Relaxed structures: P212121 GeF2(101) on R-3 NiTiO3(0001)

1 cell of GeF2(101) on 2 of NiTiO3(0001), with [010] along [2-1-10]; the film is strained by −1.4% and −4.4% in the plane and +4.2% along its normal. The learned potential PET-MAD placed the film on the substrate, for up to three pairs of terminations. DFT then relaxed up to 6 Å on each side of the interface, with the rest of the substrate held and the rest of the film rigid, and the same atoms of each slab alone.

The interface (40 F, 20 Ge, 16 Ni, 48 O and 16 Ti atoms), relaxed in r2SCAN+rVV10:
140
Lattice="5.0184 0 0 0 8.6921 0 0 0 51.2" pbc="T T F"
Ni 2.508 1.449 6.698
Ni 5.017 5.795 6.698
O 4.362 1.4 7.052
O 1.625 3.079 7.053
O 4.046 4.214 7.051
O 1.853 5.746 7.052
O 4.134 7.425 7.053
O 1.537 8.56 7.051
Ti 5.017 2.897 7.886
Ti 2.508 7.243 7.886
Ti 0 -0.001 8.39
Ti 2.509 4.346 8.39
O 0.718 1.51 9.258
O 3.458 2.97 9.261
O 0.843 4.214 9.26
O 3.228 5.856 9.258
O 0.949 7.316 9.261
O 3.353 8.56 9.26
Ni 2.509 1.449 10.221
Ni 5.018 5.796 10.221
Ni 5.018 2.898 10.746
Ni 2.509 7.244 10.746
O 1.69 0.142 11.688
O 4.05 1.392 11.688
O 1.788 2.812 11.688
O 4.199 4.488 11.688
O 1.541 5.738 11.688
O 4.297 7.158 11.688
Ti 0 0 12.483
Ti 2.509 4.346 12.483
Ti 2.509 1.449 13.1
Ti 0 5.795 13.1
O 3.477 0.056 13.894
O 0.819 1.306 13.894
O 3.231 2.983 13.894
O 0.968 4.402 13.894
O 3.329 5.652 13.894
O 0.722 7.329 13.894
Ni 0 2.897 14.841
Ni 2.509 7.243 14.841
Ni 0 0 15.294
Ni 2.509 4.346 15.294
O 4.199 1.591 16.241
O 1.541 2.841 16.241
O 4.297 4.26 16.241
O 1.69 5.937 16.241
O 4.05 7.187 16.241
O 1.788 8.606 16.241
Ti 2.509 1.449 17.035
Ti 0 5.795 17.035
Ti 0 2.897 17.652
Ti 2.509 7.243 17.652
O 3.231 0.086 18.447
O 0.968 1.505 18.447
O 3.329 2.755 18.447
O 0.722 4.432 18.447
O 3.477 5.851 18.447
O 0.819 7.101 18.447
Ni 0.004 0.012 19.413
Ni 2.505 4.337 19.391
Ni 5.009 5.784 19.832
Ni 2.513 1.466 19.873
O 1.782 5.75 20.743
O 1.652 3.058 20.812
O 4.05 4.265 20.77
O 4.224 7.396 20.801
O 1.551 8.636 20.834
O 4.299 1.361 20.873
Ti 2.553 7.206 21.538
Ti 4.986 2.959 21.722
Ti 0.056 0.075 22.221
Ti 2.465 4.33 22.175
O 3.278 5.892 22.866
O 0.78 1.514 22.988
O 3.429 2.987 22.968
O 0.818 4.31 22.966
O 1.043 7.316 23.148
O 3.359 8.597 23.108
Ni 2.506 1.628 23.929
Ni 4.923 5.755 23.936
Ge 2.556 7.363 24.455
F 1.772 0.31 25.229
F 3.868 4.55 25.229
F 1.482 2.813 25.417
F 0.719 6.416 25.694
Ge 0.023 1.694 25.915
Ge 2.958 4.525 26.865
F 3.985 7.877 26.933
F 3.903 2.957 27.187
F 0.818 1.315 27.477
Ge 0.418 7.065 27.594
F 4.519 5.358 27.719
Ge 2.958 1.099 29.283
F 3.469 7.073 29.553
F 2.457 2.828 29.714
Ge 0.41 3.829 30.238
F 1.527 5.325 30.155
F 1.657 0.47 30.488
F 4.207 1.214 30.929
F 4.059 5.084 31.211
Ge 2.913 6.573 31.211
F 4.944 7.564 31.693
F 0.913 3.44 31.989
Ge 0.393 0.557 32.231
Ge 2.895 3.183 33.257
F 3.424 0.29 33.48
F 2.43 4.867 33.803
Ge 0.401 5.85 34.252
F 1.552 7.331 34.266
F 1.682 2.523 34.554
F 4.207 3.258 34.947
F 4.059 7.129 35.229
Ge 2.913 8.618 35.229
F 4.944 0.916 35.711
F 0.913 5.485 36.007
Ge 0.393 2.602 36.25
Ge 2.895 5.228 37.275
F 3.424 2.334 37.498
F 2.43 6.911 37.821
F 1.552 0.684 38.284
Ge 0.401 7.895 38.27
F 1.682 4.568 38.572
F 4.207 5.303 38.965
F 4.019 0.432 39.277
Ge 2.917 1.957 39.256
F 5.005 2.934 39.755
F 0.932 7.469 39.99
Ge 0.425 4.64 40.246
Ge 2.838 7.324 41.452
F 2.439 0.359 41.735
F 3.377 4.34 41.769
Ge 0.232 1.313 42.484
F 1.382 2.851 42.518
F 1.366 6.822 42.644
F 3.896 7.394 43.36
F 3.903 2.447 43.539
Ge 2.804 3.969 43.467
F 4.924 5.067 43.971
F 0.866 0.757 44.054
Ge 0.373 6.792 44.352

The strained slab of P212121 GeF2(101) alone (40 F and 20 Ge atoms), relaxed in r2SCAN+rVV10:
60
Lattice="5.0184 0 0 0 8.6921 0 0 0 33.6" pbc="T T F"
Ge 2.862 7.654 7.243
F 3.366 5.109 7.576
F 2.38 0.683 7.661
F 1.437 3.344 8.03
Ge 0.35 1.83 8.134
F 1.384 7.054 8.244
F 3.889 7.676 8.932
F 3.928 2.971 9.069
Ge 2.762 4.49 9.138
F 0.907 1.485 9.855
F 4.925 5.433 9.861
Ge 0.303 7.163 10.15
Ge 2.906 1.173 11.302
F 3.439 7.007 11.556
F 2.457 2.872 11.839
Ge 0.406 3.828 12.293
F 1.5 5.369 12.276
F 1.655 0.491 12.529
F 4.189 1.224 12.992
F 4.041 5.095 13.274
Ge 2.895 6.584 13.275
F 4.926 7.574 13.757
F 0.896 3.451 14.052
Ge 0.375 0.568 14.295
Ge 2.877 3.194 15.32
F 3.406 0.3 15.543
F 2.412 4.877 15.867
Ge 0.383 5.861 16.315
F 1.534 7.342 16.329
F 1.664 2.534 16.618
F 4.189 3.269 17.011
F 4.041 7.14 17.293
Ge 2.895 8.628 17.293
F 4.926 0.927 17.775
F 0.896 5.496 18.071
Ge 0.375 2.612 18.313
Ge 2.877 5.239 19.339
F 3.406 2.345 19.562
F 2.412 6.922 19.885
F 1.534 0.694 20.348
Ge 0.383 7.905 20.334
F 1.664 4.579 20.636
F 4.189 5.314 21.029
F 4.001 0.443 21.341
Ge 2.899 1.968 21.32
F 4.987 2.945 21.818
F 0.915 7.48 22.053
Ge 0.407 4.651 22.31
Ge 2.82 7.335 23.516
F 2.421 0.37 23.798
F 3.359 4.351 23.833
Ge 0.214 1.323 24.548
F 1.364 2.861 24.581
F 1.349 6.832 24.708
F 3.878 7.405 25.424
Ge 2.786 3.979 25.531
F 3.885 2.458 25.602
F 4.906 5.078 26.035
F 0.849 0.767 26.118
Ge 0.355 6.803 26.416
